Relaxed structures from a DFT study of interstitial H in amorphous InGaZnO4 of low density (4.75 g/cm³)

They can include metastable forms and reference structures, such as a clean host or a free molecule. Learned potentials proposed many of the starting structures, and made any amorphous part.

A periodic cell (Ga24HIn24O96Zn24, charge +1), relaxed in r2SCAN:
169
Lattice="13.9184 0 0 0 13.9184 0 0 0 13.9184" pbc="T T T"
O 4.178 0.513 0.02
O 6.368 2.167 0.096
O 1.48 6.194 0.308
In 0.118 4.435 0.431
Ga 10.345 10.743 0.419
O 12.239 11.486 0.437
O 9.797 12.564 0.499
O 0.654 0.245 0.645
O 5.821 11.842 0.592
O 13.246 8.646 0.714
In 0.384 10.447 0.801
In 6.058 0.121 0.978
O 11.536 0.705 0.975
O 9.008 2.75 0.958
O 6.681 5.165 1.129
O 10.361 7.134 1.252
In 7.041 10.413 1.325
O 12.926 2.928 1.483
Zn 7.23 3.321 1.522
Ga 13.282 1.118 1.592
In 10.874 2.71 1.73
O 4.597 7.746 1.692
O 7.386 8.48 1.836
In 0.566 7.318 1.854
O 2.45 12.337 1.938
O 13.328 5.604 1.976
Zn 9.774 13.832 1.958
O 1.9 9.073 2.132
O 10.355 10.076 2.173
O 7.8 0.314 2.309
H 9.487 4.655 2.341
Zn 11.605 6.096 2.302
Zn 12.028 11.446 2.403
In 6.346 6.715 2.474
In 9.284 8.132 2.688
Ga 3.586 8.751 2.822
O 13.866 11.073 2.75
O 10.294 4.545 2.876
O 7.861 11.447 2.991
Ga 3.891 12.159 3.041
O 5.319 13.282 2.963
O 10.729 12.553 3.218
O 13.477 0.536 3.299
O 4.57 10.389 3.294
O 10.38 1.408 3.419
O 7.339 3.221 3.433
In 0.871 12.85 3.53
Ga 7.05 12.992 3.544
O 8.256 6.394 3.557
Ga 9.554 11.067 3.724
O 13.901 7.906 3.813
Zn 0.792 9.613 3.768
O 10.99 6.927 4.036
In 8.451 1.671 4.143
O 5.505 5.658 4.068
Ga 9.718 5.673 4.395
O 9.145 9.299 4.365
O 3.576 8.067 4.53
O 2.765 12.634 4.511
In 11.79 13.86 4.528
Zn 12.284 8.11 4.745
In 6.998 4.496 5.007
Ga 5.299 9.942 4.996
O 7.587 13.89 5.019
O 13.376 12.561 5.103
O 6.349 8.42 5.227
O 1.344 10.232 5.504
O 9.932 11.521 5.477
O 6.834 10.905 5.6
In 5.061 6.786 5.742
Ga 7.921 9.306 5.716
O 9.106 4.715 5.764
O 12.136 9.531 5.938
Ga 2.67 11.533 5.944
O 7.595 2.482 6.103
O 10.747 0.439 6.225
O 4.031 10.329 6.231
Zn 13.437 11.009 6.194
In 2.574 8.642 6.315
Ga 10.605 10.22 6.613
O 6.388 5.479 6.75
Zn 9.679 12.864 6.848
In 6.824 0.675 6.883
O 5.319 13.016 6.973
O 9.086 9.243 7.129
Ga 6.676 11.773 7.231
O 3.82 7.299 7.264
In 8.82 3.54 7.442
O 2.315 12.109 7.626
O 7.984 13.013 7.673
Zn 11.26 1.057 7.913
O 13.64 11.161 8.07
O 10.597 11.416 8.1
Zn 3.844 13.108 8.097
O 1.956 9.056 8.256
O 10.186 2.485 8.448
O 6.926 10.497 8.525
Zn 6.398 5.477 8.648
Ga 1.39 10.756 8.637
O 6.092 1.299 8.694
Zn 8.897 10.377 8.769
Zn 3.61 8.24 9.017
Zn 12.308 12.142 9.03
O 12.289 0.209 9.215
O 7.734 3.852 9.177
O 5.09 4.208 9.402
Ga 6.245 2.837 9.665
O 3.641 13.888 9.791
O 4.277 9.848 9.971
Zn 5.668 0.052 10.128
O 7.195 6.592 10.072
Ga 5.948 10.524 10.079
O 4.441 6.969 10.211
O 0.605 2.084 10.275
Zn 9.869 2.888 10.31
Zn 2.404 1.328 10.375
O 1.743 11.05 10.418
Ga 12.789 1.405 10.512
O 9.524 9.924 10.496
O 9.965 4.928 10.556
O 12.549 11.24 10.773
O 6.13 12.229 10.757
O 11.807 2.905 10.87
In 3.953 5.01 10.889
O 1.985 5.622 10.963
Zn 2.73 12.603 10.953
Ga 8.398 5.66 11.08
Ga 5.922 7.562 11.062
O 3.127 2.916 11.22
O 5.935 1.794 11.262
O 6.661 9.25 11.284
Ga 10.889 10.849 11.278
In 1.109 3.781 11.379
Zn 3.202 10.007 11.618
Zn 0.243 10.632 11.592
In 11.719 4.867 11.663
O 8.956 2.05 11.837
O 10.26 12.486 11.835
O 13.891 8.667 11.903
O 2.017 0.196 12.073
In 8.593 9.028 12.101
O 12.945 0.527 12.164
O 7.572 4.52 12.296
O 13.642 5.081 12.324
In 1.289 7.066 12.309
O 11.579 6.942 12.441
O 3.74 11.762 12.423
Ga 7.351 1.547 12.484
O 8.752 7.011 12.451
O 2.883 8.422 12.628
Zn 5.611 12.183 12.62
In 4.396 2.308 12.846
O 4.65 4.401 12.817
O 5.725 6.993 12.827
O 10.906 9.649 12.844
Ga 0.631 1.066 12.914
Zn 8.62 12.526 12.858
Ga 12.408 8.459 12.972
O 7.137 13.683 12.976
Zn 9.12 3.522 13.123
O 1.149 11.411 13.175
O 1.041 2.834 13.283
Ga 6.208 5.26 13.303
In 11.626 13.261 13.28
O 10.627 4.659 13.518
Ga 10.16 6.463 13.519
O 8.473 10.455 13.627
Zn 4.164 7.705 13.772
In 2.578 12.933 13.848

A periodic cell (Ga24HIn24O96Zn24, charge +1), relaxed in HSE06:
169
Lattice="13.9184 0 0 0 13.9184 0 0 0 13.9184" pbc="T T T"
O 4.185 0.523 -0.001
O 6.379 2.161 0.08
O 1.448 6.202 0.296
In 0.088 4.445 0.425
Ga 10.367 10.751 0.414
O 12.245 11.508 0.452
O 9.807 12.565 0.51
O 5.869 11.839 0.571
O 0.646 0.271 0.657
O 13.274 8.666 0.698
In 0.384 10.464 0.803
In 6.058 0.117 0.946
O 11.538 0.707 1.009
O 9.02 2.827 1
O 6.629 5.168 1.131
O 10.392 7.126 1.275
In 7.084 10.424 1.311
O 12.902 2.937 1.504
Zn 7.207 3.337 1.527
Ga 13.286 1.138 1.615
O 4.606 7.751 1.71
In 10.866 2.686 1.785
In 0.554 7.321 1.844
O 7.382 8.493 1.818
O 2.448 12.36 1.929
O 13.323 5.614 1.962
Zn 9.779 13.806 1.987
O 1.902 9.054 2.139
O 10.352 10.085 2.168
O 7.787 0.309 2.285
H 9.504 4.62 2.35
Zn 11.605 6.072 2.372
Zn 12.029 11.432 2.416
In 6.349 6.715 2.473
In 9.275 8.137 2.657
O 13.879 11.08 2.745
Ga 3.582 8.739 2.837
O 10.287 4.527 2.917
O 5.305 13.27 2.922
O 7.862 11.455 2.986
Ga 3.877 12.155 3.036
O 13.481 0.54 3.317
O 4.544 10.387 3.317
O 10.739 12.541 3.251
O 10.342 1.395 3.446
O 7.272 3.201 3.446
O 8.265 6.421 3.503
In 0.869 12.853 3.531
Ga 7.027 12.994 3.514
Ga 9.545 11.057 3.729
O 13.884 7.896 3.798
Zn 0.783 9.598 3.757
In 8.401 1.662 4.112
O 5.519 5.669 4.075
O 10.993 6.884 4.099
O 9.12 9.286 4.34
Ga 9.672 5.678 4.399
O 3.56 8.048 4.537
O 2.751 12.623 4.504
In 11.807 13.848 4.541
Zn 12.3 8.056 4.794
In 6.933 4.447 5.034
Ga 5.295 9.938 5.005
O 7.524 13.907 4.986
O 13.383 12.542 5.089
O 6.335 8.414 5.249
O 1.344 10.208 5.497
O 9.908 11.482 5.486
O 6.829 10.886 5.61
In 5.049 6.78 5.742
Ga 7.918 9.293 5.709
O 9.025 4.74 5.763
Ga 2.656 11.512 5.929
O 12.133 9.511 5.952
O 7.59 2.464 6.098
O 4.016 10.316 6.223
Zn 13.439 10.991 6.194
O 10.814 0.393 6.254
In 2.572 8.633 6.316
Ga 10.601 10.193 6.617
O 6.327 5.444 6.753
In 6.809 0.667 6.867
Zn 9.712 12.839 6.863
O 5.325 13.006 6.989
O 9.087 9.207 7.119
Ga 6.695 11.779 7.228
O 3.801 7.285 7.251
In 8.819 3.531 7.414
O 2.311 12.101 7.604
O 7.992 13.033 7.633
Zn 11.307 1.112 7.908
O 13.653 11.175 8.065
O 10.599 11.388 8.097
Zn 3.815 13.133 8.069
O 1.956 9.055 8.246
O 10.217 2.537 8.413
O 6.949 10.515 8.529
Ga 1.396 10.753 8.63
O 6.066 1.287 8.668
Zn 6.403 5.455 8.657
Zn 8.915 10.332 8.771
Zn 3.61 8.217 9.01
Zn 12.323 12.153 9.03
O 7.728 3.811 9.138
O 12.3 0.229 9.223
O 5.084 4.191 9.407
Ga 6.236 2.819 9.636
O 3.613 13.893 9.776
O 4.301 9.811 9.977
Zn 5.64 0.05 10.114
O 7.204 6.584 10.077
Ga 5.956 10.515 10.067
O 4.451 6.945 10.21
O 0.592 2.107 10.297
Zn 9.858 2.926 10.284
Zn 2.389 1.34 10.384
O 1.759 11.048 10.406
Ga 12.778 1.422 10.53
O 9.968 4.968 10.536
O 9.543 9.935 10.514
O 6.1 12.221 10.742
O 12.559 11.231 10.76
O 11.788 2.918 10.854
In 3.949 4.996 10.88
O 1.992 5.615 10.992
Zn 2.719 12.614 10.96
Ga 8.424 5.704 11.108
Ga 5.925 7.557 11.051
O 5.939 1.791 11.244
O 3.119 2.914 11.246
O 6.679 9.24 11.265
Ga 10.91 10.855 11.293
In 1.109 3.786 11.404
In 11.713 4.877 11.642
Zn 3.217 10.013 11.612
Zn 0.258 10.632 11.581
O 8.946 2.083 11.833
O 0.006 8.661 11.898
O 10.296 12.491 11.864
O 1.992 0.198 12.082
In 8.595 9.043 12.092
O 12.927 0.559 12.19
O 7.599 4.564 12.315
O 13.621 5.053 12.319
In 1.326 7.082 12.315
O 11.607 6.957 12.44
O 3.728 11.775 12.432
Ga 7.352 1.549 12.462
O 8.794 7.049 12.461
O 2.913 8.425 12.632
Zn 5.604 12.179 12.609
In 4.418 2.316 12.839
O 4.673 4.398 12.789
O 5.74 7.003 12.819
O 10.947 9.666 12.849
Ga 0.621 1.084 12.928
Zn 8.643 12.542 12.866
Ga 12.439 8.467 12.959
O 7.149 13.689 12.954
Zn 9.131 3.534 13.138
O 1.143 11.42 13.184
O 1.023 2.848 13.303
Ga 6.211 5.272 13.296
In 11.636 13.277 13.31
O 10.634 4.686 13.482
Ga 10.202 6.486 13.529
O 8.502 10.454 13.617
Zn 4.199 7.723 13.783
In 2.57 12.947 13.845

A periodic cell (Ga24HIn24O96Zn24, charge -1), relaxed in r2SCAN:
169
Lattice="13.9184 0 0 0 13.9184 0 0 0 13.9184" pbc="T T T"
O 4.142 0.594 0.033
O 6.367 2.211 0.059
O 1.435 6.222 0.29
In 0.111 4.454 0.422
Ga 10.31 10.729 0.426
O 12.23 11.497 0.443
O 9.787 12.558 0.501
O 5.852 12.027 0.619
O 0.627 0.27 0.661
O 13.242 8.686 0.728
In 0.364 10.494 0.795
O 9.013 2.645 0.927
In 6.056 0.205 0.969
O 11.495 0.719 0.995
O 6.649 5.163 1.107
In 6.866 10.305 1.192
O 10.409 7.104 1.276
O 12.891 2.944 1.406
Zn 7.321 3.385 1.516
Ga 13.229 1.151 1.583
O 4.563 7.684 1.722
In 10.824 2.818 1.844
In 0.55 7.345 1.854
O 7.417 8.421 1.887
O 2.425 12.36 1.927
Zn 9.762 13.867 1.937
O 13.383 5.613 2.001
O 1.877 9.097 2.136
O 10.354 10.055 2.174
O 7.776 0.309 2.306
Zn 11.613 5.974 2.345
Zn 11.982 11.402 2.416
In 6.321 6.701 2.466
In 9.289 8.033 2.74
Ga 3.567 8.73 2.798
O 13.841 11.096 2.752
O 7.774 11.381 2.898
Ga 3.87 12.181 3.03
O 5.27 13.329 2.998
O 10.688 4.431 3.107
O 10.681 12.531 3.205
O 13.446 0.575 3.297
O 4.527 10.397 3.281
O 10.322 1.368 3.437
O 7.281 3.208 3.426
In 0.832 12.881 3.512
Ga 7.01 12.937 3.485
O 8.212 6.242 3.609
Ga 9.463 11.044 3.663
O 13.881 7.929 3.83
Zn 0.771 9.633 3.761
O 10.883 6.975 4.017
In 8.372 1.636 4.116
O 5.438 5.661 4.051
Ga 9.782 5.478 4.273
O 9.095 9.287 4.355
O 3.535 8.086 4.527
O 2.723 12.652 4.498
In 11.735 13.864 4.49
Zn 12.214 8.118 4.683
In 7.066 4.624 4.917
Ga 5.256 9.93 4.973
O 7.541 13.823 4.985
O 13.339 12.586 5.089
O 6.298 8.407 5.244
O 9.819 11.515 5.437
O 1.31 10.257 5.503
O 6.795 10.888 5.573
In 5.002 6.77 5.731
Ga 7.88 9.287 5.705
O 9.108 4.735 5.782
O 12.089 9.561 5.877
Ga 2.644 11.551 5.93
O 7.599 2.422 6.071
O 10.76 0.41 6.238
O 3.996 10.337 6.217
Zn 13.394 11.024 6.166
In 2.529 8.659 6.3
Ga 10.548 10.23 6.55
O 6.367 5.488 6.707
In 6.783 0.659 6.84
Zn 9.635 12.87 6.804
O 5.284 12.994 6.946
O 9.056 9.239 7.117
O 3.752 7.296 7.247
Ga 6.663 11.771 7.192
In 8.849 3.472 7.367
O 2.294 12.136 7.612
O 7.953 13.02 7.658
Zn 11.282 1.021 7.92
O 13.621 11.169 8.042
O 10.576 11.418 8.052
Zn 3.838 13.109 8.1
O 1.934 9.084 8.25
O 10.223 2.471 8.416
O 6.928 10.511 8.496
Zn 6.476 5.438 8.591
Ga 1.371 10.786 8.624
O 6.023 1.277 8.651
Zn 8.9 10.374 8.759
Zn 3.605 8.282 8.99
Zn 12.276 12.119 9.015
O 7.744 3.776 9.104
O 12.311 0.189 9.231
O 5.111 4.228 9.365
Ga 6.227 2.821 9.609
O 3.615 13.91 9.779
O 4.265 9.912 9.915
O 7.239 6.55 10.027
Ga 5.953 10.544 10.049
Zn 5.65 0.054 10.128
O 4.458 7 10.149
O 0.589 2.122 10.274
Zn 9.838 2.907 10.258
Zn 2.38 1.354 10.362
O 1.729 11.089 10.401
Ga 12.783 1.411 10.524
O 9.972 4.946 10.512
O 9.54 9.942 10.489
O 12.551 11.205 10.746
O 11.767 2.888 10.839
In 3.974 5.046 10.847
O 6.122 12.234 10.759
O 2.013 5.672 11.008
Ga 5.966 7.541 10.985
Zn 2.692 12.647 10.952
Ga 8.428 5.674 11.104
O 5.919 1.808 11.222
O 3.132 2.948 11.163
O 6.708 9.227 11.158
Ga 10.898 10.853 11.306
In 1.139 3.811 11.399
In 11.703 4.845 11.65
Zn 3.248 10.081 11.599
Zn 0.252 10.651 11.597
O 8.946 2.072 11.786
O 10.274 12.497 11.844
O 0.049 8.691 11.95
O 1.998 0.237 12.07
In 8.588 9.038 12.086
O 12.943 0.557 12.187
O 7.596 4.524 12.299
O 13.607 4.995 12.313
Ga 7.343 1.588 12.449
O 8.804 7.029 12.437
In 1.492 7.181 12.369
O 3.74 11.842 12.406
O 11.619 6.937 12.452
Zn 5.622 12.227 12.642
O 5.808 6.991 12.741
O 3.049 8.525 12.654
In 4.383 2.345 12.824
O 4.66 4.418 12.759
O 10.927 9.646 12.848
Ga 0.627 1.11 12.94
Zn 8.613 12.546 12.871
O 7.153 13.73 12.92
Ga 12.448 8.451 12.975
Zn 9.142 3.489 13.129
O 1.146 11.457 13.173
O 1.125 2.854 13.307
Ga 6.207 5.271 13.28
In 11.616 13.28 13.312
O 10.612 4.662 13.492
Ga 10.194 6.471 13.54
O 8.465 10.454 13.606
Zn 4.606 8.209 13.753
In 2.581 12.981 13.849
H 5.566 9.589 13.882

A periodic cell (Ga24HIn24O96Zn24, charge -1), relaxed in HSE06:
169
Lattice="13.9184 0 0 0 13.9184 0 0 0 13.9184" pbc="T T T"
O 4.153 0.598 0.008
O 6.383 2.202 0.04
O 1.413 6.229 0.278
In 0.082 4.46 0.416
Ga 10.327 10.73 0.431
O 12.232 11.519 0.466
O 9.793 12.553 0.518
O 5.919 12.025 0.594
O 0.616 0.294 0.673
O 13.265 8.701 0.71
In 0.34 10.519 0.793
In 6.062 0.198 0.933
O 11.496 0.718 1.027
O 9.03 2.704 0.958
O 6.617 5.163 1.106
In 6.9 10.297 1.181
O 10.399 7.082 1.291
O 12.869 2.954 1.431
Zn 7.311 3.394 1.529
Ga 13.228 1.17 1.605
O 4.575 7.706 1.732
In 0.545 7.349 1.839
In 10.817 2.808 1.906
O 7.422 8.417 1.894
O 2.42 12.386 1.92
O 13.374 5.628 1.975
Zn 9.764 13.85 1.964
O 1.88 9.078 2.141
O 10.354 10.061 2.181
O 7.763 0.313 2.285
Zn 11.608 5.959 2.376
Zn 11.976 11.397 2.439
In 6.317 6.703 2.452
In 9.285 8.016 2.743
O 13.849 11.101 2.748
Ga 3.561 8.722 2.815
O 7.768 11.383 2.898
Ga 3.852 12.181 3.03
O 5.254 13.316 2.953
O 10.709 4.415 3.167
O 10.679 12.526 3.24
O 13.448 0.58 3.314
O 4.499 10.399 3.308
O 7.258 3.208 3.445
O 10.293 1.36 3.468
In 0.824 12.884 3.514
Ga 6.989 12.942 3.451
O 8.214 6.225 3.599
Zn 0.767 9.619 3.747
Ga 9.447 11.031 3.671
O 13.87 7.917 3.811
O 5.441 5.683 4.04
O 10.871 6.972 4.039
In 8.335 1.629 4.11
Ga 9.778 5.478 4.296
O 9.063 9.273 4.342
O 3.508 8.062 4.532
O 2.704 12.643 4.494
In 11.745 13.861 4.5
Zn 12.23 8.083 4.711
In 7.056 4.648 4.904
Ga 5.255 9.936 4.987
O 7.477 13.834 4.954
O 13.337 12.568 5.072
O 6.277 8.407 5.267
O 9.797 11.475 5.447
O 1.305 10.233 5.495
O 6.792 10.871 5.593
In 4.982 6.766 5.723
Ga 7.872 9.272 5.71
O 9.076 4.76 5.799
O 12.085 9.54 5.891
Ga 2.625 11.532 5.917
O 7.632 2.39 6.074
O 3.976 10.326 6.209
Zn 13.391 11.009 6.167
O 10.821 0.365 6.264
In 2.526 8.65 6.301
Ga 10.54 10.198 6.554
O 6.332 5.477 6.69
In 6.78 0.653 6.829
Zn 9.672 12.841 6.819
O 5.296 12.989 6.969
O 9.055 9.2 7.114
O 3.732 7.278 7.233
Ga 6.685 11.78 7.195
In 8.848 3.469 7.353
O 2.288 12.13 7.592
O 7.968 13.039 7.626
Zn 11.319 1.074 7.916
O 13.633 11.182 8.039
O 10.581 11.387 8.05
Zn 3.81 13.134 8.073
O 1.933 9.081 8.24
O 10.245 2.516 8.393
O 6.953 10.531 8.504
O 6.001 1.272 8.627
Zn 6.466 5.423 8.582
Ga 1.376 10.782 8.617
Zn 8.92 10.335 8.765
Zn 3.604 8.257 8.983
Zn 12.29 12.128 9.017
O 7.722 3.759 9.064
O 12.32 0.209 9.236
O 5.091 4.215 9.355
Ga 6.21 2.811 9.578
O 3.591 13.914 9.766
O 4.283 9.878 9.915
O 7.239 6.539 10.024
Ga 5.957 10.534 10.037
Zn 5.629 0.056 10.114
Zn 9.849 2.93 10.245
O 4.463 6.976 10.152
O 0.583 2.139 10.292
Zn 2.372 1.365 10.374
O 1.742 11.088 10.39
Ga 12.78 1.423 10.538
O 9.976 4.974 10.493
O 9.554 9.953 10.511
O 12.556 11.197 10.737
O 6.085 12.226 10.743
O 11.768 2.903 10.829
In 3.968 5.03 10.838
O 2.018 5.662 11.032
Ga 5.968 7.532 10.977
Zn 2.685 12.655 10.96
Ga 8.445 5.7 11.11
O 6.718 9.216 11.14
O 5.925 1.812 11.202
O 3.127 2.946 11.195
Ga 10.915 10.86 11.326
In 1.136 3.814 11.419
In 11.7 4.859 11.63
Zn 3.259 10.084 11.59
Zn 0.265 10.648 11.584
O 8.945 2.1 11.782
O 0.076 8.681 11.941
O 10.304 12.502 11.875
O 1.973 0.236 12.08
In 8.582 9.049 12.075
O 12.924 0.579 12.208
O 7.623 4.559 12.312
O 13.589 4.973 12.31
Ga 7.348 1.588 12.422
O 11.637 6.953 12.45
O 8.835 7.06 12.426
In 1.519 7.187 12.373
O 3.726 11.848 12.418
O 3.069 8.522 12.644
Zn 5.613 12.216 12.631
O 4.687 4.415 12.733
O 5.824 6.999 12.737
In 4.412 2.352 12.818
O 10.968 9.665 12.858
Zn 8.631 12.556 12.886
O 7.166 13.735 12.887
Ga 0.614 1.121 12.952
Ga 12.475 8.459 12.959
Zn 9.157 3.498 13.141
O 1.135 11.463 13.181
O 1.096 2.865 13.32
Ga 6.217 5.28 13.271
In 11.62 13.294 13.343
O 10.617 4.691 13.454
Ga 10.216 6.492 13.536
O 8.493 10.439 13.604
Zn 4.616 8.205 13.758
In 2.571 12.992 13.847
H 5.597 9.6 13.882

A periodic cell (Ga24HIn24O96Zn24, charge -1), relaxed in r2SCAN:
169
Lattice="13.9184 0 0 0 13.9184 0 0 0 13.9184" pbc="T T T"
O 4.111 0.659 0.081
O 6.37 2.268 0.061
O 1.452 6.244 0.296
In 0.129 4.484 0.432
Ga 10.356 10.754 0.434
O 12.244 11.529 0.485
H 6.073 12.247 0.538
O 9.805 12.581 0.504
O 0.634 0.323 0.669
O 13.268 8.71 0.746
In 0.374 10.526 0.828
In 6.069 0.249 0.863
O 11.504 0.747 1.018
O 9.018 2.683 0.951
O 6.626 5.172 1.125
In 7.017 10.223 1.248
O 10.483 7.091 1.322
O 12.9 2.973 1.419
Zn 7.315 3.405 1.534
Ga 13.238 1.182 1.608
O 4.643 7.771 1.703
In 10.831 2.827 1.865
In 0.579 7.369 1.863
O 7.515 8.338 1.881
Zn 9.754 13.884 1.936
O 13.444 5.621 2.047
O 2.378 12.374 1.961
O 1.899 9.119 2.155
O 10.367 10.066 2.187
O 7.757 0.32 2.276
Zn 11.671 5.951 2.397
In 6.335 6.704 2.484
Zn 11.987 11.414 2.455
In 9.357 7.996 2.79
Ga 3.609 8.78 2.772
O 13.841 11.1 2.795
O 5.264 13.248 2.819
O 7.776 11.392 2.863
Ga 3.821 12.188 3.068
O 10.746 4.416 3.161
O 10.667 12.546 3.213
O 13.437 0.59 3.319
O 4.532 10.439 3.29
O 10.295 1.37 3.448
O 7.268 3.21 3.445
Ga 6.98 12.952 3.433
O 8.249 6.21 3.644
In 0.814 12.893 3.564
Ga 9.471 11.046 3.668
Zn 0.806 9.649 3.788
O 0.01 7.939 3.862
In 8.341 1.624 4.124
O 5.445 5.679 4.069
O 10.921 6.961 4.076
Ga 9.819 5.454 4.318
O 9.081 9.297 4.352
O 3.638 8.2 4.541
O 2.728 12.694 4.54
In 11.713 13.883 4.5
Zn 12.264 8.115 4.718
In 7.086 4.64 4.925
Ga 5.216 9.866 4.981
O 7.449 13.822 4.954
O 13.313 12.606 5.12
O 6.322 8.381 5.27
O 9.821 11.516 5.44
O 1.342 10.303 5.524
O 6.771 10.865 5.552
Ga 7.879 9.296 5.716
O 9.121 4.704 5.809
In 5.02 6.761 5.771
O 12.1 9.572 5.894
Ga 2.687 11.596 5.984
O 7.602 2.382 6.092
O 10.738 0.427 6.25
Zn 13.406 11.034 6.187
In 2.546 8.697 6.319
O 4.019 10.362 6.264
Ga 10.553 10.237 6.564
O 6.376 5.465 6.725
Zn 9.648 12.865 6.822
In 6.766 0.639 6.867
O 5.256 12.991 6.924
O 9.054 9.26 7.13
O 3.734 7.301 7.247
Ga 6.633 11.757 7.16
In 8.871 3.418 7.373
O 7.946 12.99 7.624
O 2.334 12.178 7.664
Zn 11.308 1.023 7.922
O 13.652 11.198 8.055
O 10.589 11.431 8.059
Zn 3.893 13.148 8.173
O 1.954 9.115 8.273
O 10.295 2.504 8.427
O 6.912 10.552 8.51
Zn 6.517 5.369 8.608
O 6.055 1.156 8.739
Ga 1.398 10.821 8.652
Zn 8.886 10.393 8.776
Zn 3.608 8.295 9.018
Zn 12.293 12.132 9.023
O 7.752 3.697 9.102
O 12.334 0.203 9.238
O 5.12 4.169 9.346
Ga 6.225 2.752 9.612
O 3.664 13.907 9.861
O 7.261 6.49 10.037
O 4.268 9.921 9.958
O 4.493 6.98 10.112
Ga 5.963 10.541 10.079
O 0.611 2.132 10.278
Zn 9.875 2.944 10.261
Zn 5.693 13.901 10.325
Zn 2.404 1.361 10.387
O 1.737 11.117 10.433
Ga 12.798 1.436 10.523
O 9.996 4.974 10.531
O 9.547 9.97 10.505
O 12.565 11.212 10.741
O 11.811 2.93 10.842
In 3.991 5.036 10.815
O 2.033 5.682 10.98
Ga 5.994 7.514 10.964
O 6.132 12.146 10.966
Zn 2.698 12.667 11.012
O 6.779 9.172 11.058
O 3.142 2.964 11.174
Ga 8.461 5.693 11.153
O 5.935 1.813 11.265
Ga 10.916 10.868 11.313
In 1.147 3.835 11.389
Zn 3.222 10.103 11.628
Zn 0.254 10.672 11.62
In 11.732 4.88 11.662
O 8.995 2.13 11.797
O 10.308 12.52 11.848
O 0.07 8.707 11.953
O 1.983 0.275 12.089
In 8.582 9.058 12.098
O 12.935 0.593 12.197
O 7.626 4.549 12.348
O 13.642 5.045 12.317
In 1.498 7.175 12.359
Ga 7.392 1.656 12.463
O 11.649 6.962 12.473
O 8.845 7.055 12.471
O 3.677 11.867 12.502
O 3.041 8.521 12.633
O 4.677 4.456 12.74
O 5.849 7.029 12.739
In 4.391 2.385 12.839
Zn 5.564 11.733 12.844
Ga 0.613 1.16 12.943
O 10.976 9.675 12.857
Zn 8.642 12.591 12.851
Ga 12.481 8.478 12.985
O 7.24 13.813 12.957
Zn 9.183 3.527 13.158
O 1.088 11.523 13.198
O 1.128 2.894 13.307
Ga 6.213 5.307 13.291
In 11.631 13.306 13.332
O 10.659 4.687 13.517
Ga 10.237 6.498 13.574
O 8.531 10.468 13.627
Zn 4.635 8.291 13.71
O 5.57 10 13.777
In 2.526 13.053 13.89
